Relaxed surfaces of TaC4Hf3N4Zr4 (P63/mmc)

Miller indices refer to the conventional cell with roughly a = 3.2 Å, c = 42.8 Å. A slab's termination, or an adsorbate's site, needn't be the most stable one. Unless it was free, the lattice is the bulk crystal's, which may come from another functional.

A (0001) slab (16 C, 12 Hf, 16 N, 4 Ta and 16 Zr atoms), relaxed in r2SCAN:
64
Lattice="3.2432 0 0 0 5.6174 0 0 0 57.577" pbc="T T F"
Hf 1.622 0.751 7.745
N 0 1.711 8.704
N 1.622 4.803 8.917
Zr 1.622 2.852 10.11
Zr 0 5.594 10.255
C 1.622 0.966 11.546
C 0 3.731 11.499
Zr 0 1.886 12.827
Zr 1.622 4.676 12.841
N 0 0.006 14.266
N 1.622 2.815 14.254
Hf 1.622 0.943 15.581
Hf 0 3.754 15.587
C 0 1.88 16.862
C 1.622 4.69 16.861
Ta 0 0.007 18.141
Ta 1.622 2.816 18.142
C 1.622 0.944 19.413
C 0 3.753 19.412
Hf 0 1.881 20.685
Hf 1.622 4.691 20.686
N 0 0.008 22.028
N 1.622 2.818 22.029
Zr 1.622 0.945 23.428
Zr 0 3.753 23.429
C 0 1.881 24.744
C 1.622 4.689 24.743
Zr 0 0.009 26.104
Zr 1.622 2.817 26.103
N 1.622 0.944 27.445
N 0 3.752 27.445
Hf 0 1.879 28.788
Hf 1.622 4.688 28.789
N 1.622 0.944 30.132
N 0 3.752 30.132
Zr 0 0.009 31.474
Zr 1.622 2.817 31.473
C 0 1.88 32.834
C 1.622 4.689 32.833
Zr 1.622 0.944 34.148
Zr 0 3.753 34.149
N 0 0.009 35.548
N 1.622 2.817 35.549
Hf 0 1.882 36.891
Hf 1.622 4.69 36.892
C 1.622 0.944 38.165
C 0 3.753 38.164
Ta 0 0.007 39.435
Ta 1.622 2.816 39.436
C 0 1.881 40.716
C 1.622 4.688 40.715
Hf 1.622 0.946 41.99
Hf 0 3.752 41.996
N 0 0.006 43.323
N 1.622 2.815 43.311
Zr 0 1.867 44.736
Zr 1.622 4.695 44.75
C 0 3.775 46.031
C 1.622 0.923 46.078
Zr 1.622 2.786 47.322
Zr 0 0.044 47.467
N 0 1.994 48.66
N 1.622 4.52 48.873
Hf 0 3.559 49.832

A (0001) slab (8 C, 6 Hf, 8 N, 2 Ta and 8 Zr atoms), relaxed in r2SCAN with the first 24 atoms held:
32
Lattice="3.2432 0 0 -1.6216 2.8087 0 0 0 56.2381" pbc="T T F"
C 1.622 0.936 12.885
Zr 0 1.872 14.199
N 0 0 15.598
Hf 1.622 0.936 16.942
C 0 1.872 18.213
Ta 0 0 19.487
C 1.622 0.936 20.76
Hf 0 1.872 22.031
N 0 0 23.376
Zr 1.622 0.936 24.774
C 0 1.872 26.088
Zr 0 0 27.45
N 1.622 0.936 28.788
Hf 0 1.872 30.131
N 1.622 0.936 31.473
Zr 0 0 32.812
C 0 1.872 34.173
Zr 1.622 0.936 35.488
N 0 0 36.886
Hf 0 1.872 38.23
C 1.622 0.936 39.501
Ta 0 0 40.775
C 0 1.872 42.049
Hf 1.622 0.936 43.32
N 0 1.872 7.708
Hf 1.622 0.936 8.533
N 0 1.872 10.276
Zr 0 0 11.48
N 0 0 44.624
Zr 0 1.872 46.063
C 1.622 0.936 47.396
Zr 0 0 48.651

A (1 0 -1 11) slab (40 C, 30 Hf, 40 N, 10 Ta and 40 Zr atoms), relaxed in r2SCAN with the first 64 atoms held:
160
Lattice="3.2432 0 0 1.6216 52.6057 0 0 0 26.2654" pbc="T T F"
Zr 3.243 34.614 10.969
N 1.622 39.56 11.089
Ta 3.243 44.358 11.099
N 1.622 49.155 11.11
Zr 1.622 1.496 11.23
N 3.243 32.43 11.698
Zr 1.622 37.329 11.783
Hf 1.622 46.967 11.836
C 3.243 42.227 11.867
C 3.243 51.9 11.946
Hf 3.243 4.216 12.047
N 1.622 5.852 12.077
Zr 3.243 7.486 12.106
C 1.622 9.138 12.147
Zr 3.243 10.751 12.162
N 1.622 12.433 12.225
C 1.622 15.649 12.246
Ta 3.243 17.23 12.236
C 1.622 18.811 12.226
Hf 3.243 20.39 12.215
N 1.622 22.027 12.247
Hf 3.243 14.071 12.257
Zr 3.243 23.709 12.31
C 1.622 25.323 12.324
Zr 3.243 26.974 12.366
N 1.622 28.608 12.395
Hf 3.243 30.244 12.425
C 1.622 35.165 12.526
Hf 3.243 40.099 12.636
C 1.622 44.839 12.605
Zr 3.243 49.737 12.689
N 3.243 2.03 12.774
Zr 1.622 32.964 13.242
N 3.243 37.911 13.362
Ta 1.622 42.708 13.373
N 3.243 47.505 13.383
Zr 1.622 52.452 13.503
N 1.622 30.781 13.972
Zr 3.243 35.679 14.056
C 1.622 40.577 14.14
Hf 3.243 45.318 14.11
C 1.622 50.251 14.219
Hf 1.622 2.567 14.32
N 3.243 4.203 14.35
Zr 1.622 5.836 14.379
C 3.243 7.488 14.421
Zr 1.622 9.102 14.435
N 3.243 10.783 14.498
Hf 1.622 12.421 14.53
C 3.243 14 14.519
Ta 1.622 15.58 14.509
C 3.243 17.161 14.5
Hf 1.622 18.74 14.488
N 3.243 20.378 14.52
Zr 1.622 22.059 14.584
C 3.243 23.673 14.598
Zr 1.622 25.325 14.639
N 3.243 26.958 14.668
Hf 1.622 28.594 14.699
C 3.243 33.516 14.8
Hf 1.622 38.449 14.909
C 3.243 43.189 14.878
N 1.622 0.38 15.047
Zr 1.622 48.087 14.962
N 1.622 8.898 7.525
C 1.622 12.425 7.528
Zr 3.243 10.783 7.629
Zr 3.243 14.033 7.701
N 1.622 15.714 7.694
C 1.622 18.929 7.669
C 1.622 22.051 7.689
N 1.622 25.254 7.726
C 1.622 28.586 7.743
Hf 3.243 7.492 7.773
Hf 3.243 17.337 7.782
Hf 3.243 23.646 7.798
Zr 3.243 26.967 7.799
N 1.622 31.824 7.773
Ta 3.243 20.469 7.873
Zr 3.243 30.213 7.913
Hf 3.243 33.313 8.092
C 1.622 38.299 8.085
Hf 3.243 43.226 8.246
C 1.622 47.873 8.208
Zr 1.622 0.285 8.261
N 3.243 5.359 8.342
Zr 1.622 36.34 8.689
N 3.243 41.336 8.946
Ta 1.622 46.061 8.938
Zr 3.243 3.321 8.952
N 3.243 50.954 8.969
Zr 3.243 39.045 9.197
Hf 3.243 48.697 9.317
N 1.622 34.002 9.435
C 3.243 0.946 9.601
C 1.622 43.809 9.577
Hf 1.622 5.83 9.782
N 3.243 7.541 9.868
Zr 1.622 9.183 9.886
C 3.243 10.795 9.85
Zr 1.622 12.376 9.895
N 3.243 14.085 9.892
N 3.243 23.651 9.914
Hf 1.622 15.715 9.994
C 3.243 17.286 9.956
Ta 1.622 18.865 9.999
C 3.243 20.443 9.958
Hf 1.622 22.019 10.009
C 3.243 26.944 9.996
Zr 1.622 25.347 10.059
Zr 1.622 28.579 10.115
N 3.243 30.191 10.085
Hf 1.622 31.835 10.192
C 3.243 36.797 10.219
C 3.243 46.475 10.324
Hf 1.622 41.649 10.355
Zr 1.622 51.336 10.412
N 1.622 3.661 10.472
Zr 3.243 31.366 15.561
N 1.622 36.281 15.62
Ta 3.243 41.115 15.641
N 1.622 45.877 15.628
Zr 3.243 50.864 15.823
N 3.243 29.157 16.249
Zr 1.622 34.114 16.33
C 3.243 38.971 16.413
Hf 1.622 43.807 16.391
Hf 3.243 0.934 16.492
C 3.243 48.655 16.55
Zr 3.243 4.159 16.557
Ta 3.243 13.964 16.619
N 1.622 2.507 16.714
C 1.622 5.806 16.733
Zr 3.243 7.429 16.658
N 1.622 9.163 16.738
Hf 3.243 10.776 16.673
Hf 3.243 17.09 16.686
Zr 3.243 20.363 16.746
C 1.622 12.366 16.813
C 1.622 15.506 16.821
N 1.622 18.717 16.774
Zr 3.243 23.62 16.819
C 1.622 21.941 16.896
N 1.622 25.19 16.89
Hf 3.243 26.899 17.084
C 1.622 31.931 17.152
C 1.622 41.649 17.173
N 1.622 51.541 17.154
Hf 3.243 36.752 17.43
Zr 3.243 46.447 17.593
Zr 1.622 29.604 17.757
N 3.243 34.522 17.775
Ta 1.622 39.391 17.795
N 3.243 44.139 17.803
Zr 1.622 49.185 17.965
N 1.622 27.628 18.162
Zr 3.243 32.597 18.499
C 1.622 37.584 18.533
Hf 3.243 42.239 18.5
C 1.622 47.257 18.673
